Trigonal CdHfF6 from first principles

CdHfF6 was built from MnHfF6 (R-3; itself a constructed crystal) by replacing Mn by Cd, then rearranging the Cd and Hf atoms into a pattern of space group P-3.

We optimised the atoms and lattice with plane-wave PBEsol in GPAW, keeping the symmetry. We then ran the hybrid HSE06 (VASP) and r2SCAN (Quantum ESPRESSO) on the result. For comparison we relaxed it with the machine-learned potential SevenNet-l3i5.

Computing times, on virtual CPUs of a shared Intel Xeon server
Method | k-points | One run
PBEsol (GPAW) | 4×4×2 | 3.9 min on 8 CPUs
r2SCAN (Quantum ESPRESSO) | 4×4×2 | not given
SCAN0 (VASP) | 2×2×1 | not given
HSE06 (VASP) | 2×2×1 | not given
SevenNet-l3i5 | n/a | under 1 s on 1 CPU
One run is the wall time to compute the 24-atom cell from scratch, at fixed geometry with those k-points, plus any analysis of its bands, orbitals and charges, which differs between methods.

An atom moved by 1.7 Å as the cell relaxed, so its bonds may not be those that it was built with.

data_CdHfF6
_symmetry_space_group_name_H-M 'P-3'
_symmetry_Int_Tables_number 147
_cell_length_a 5.754
_cell_length_b 5.754
_cell_length_c 13.369
_cell_angle_alpha 90
_cell_angle_beta 90
_cell_angle_gamma 120
loop_
_atom_site_label
_atom_site_fract_x
_atom_site_fract_y
_atom_site_fract_z
F1 0.2132 0.3399 0.4199
F2 0.0013 0.4017 0.2528
F3 0.3141 0.3595 0.0778
Cd1 0.6667 0.3333 0.0386
Hf1 0 0 0.5
Hf2 0.3333 0.6667 0.3076
Cd2 0 0 0

Hf has 6 F at 1.90 to 2.23 Å; Cd has 6 F at 2.17 to 2.32 Å.

At 0 K, SevenNet-l3i5 finds almost no stiffness against one strain. In PBEsol another ordering, of space group R-3, lies 140 meV/atom lower.

Band gap (eV): PBEsol gives 3.76, HSE06 gives 5.92, r2SCAN gives 4.34
Formation energy (eV/atom): PBEsol gives −3.011, SevenNet-l3i5 gives −3.127
Volume per atom (Å³): PBEsol gives 15.97, SevenNet-l3i5 gives 17.87

In PBEsol the gap is direct in this ordered cell; the valence edge is mainly F p and Cd d.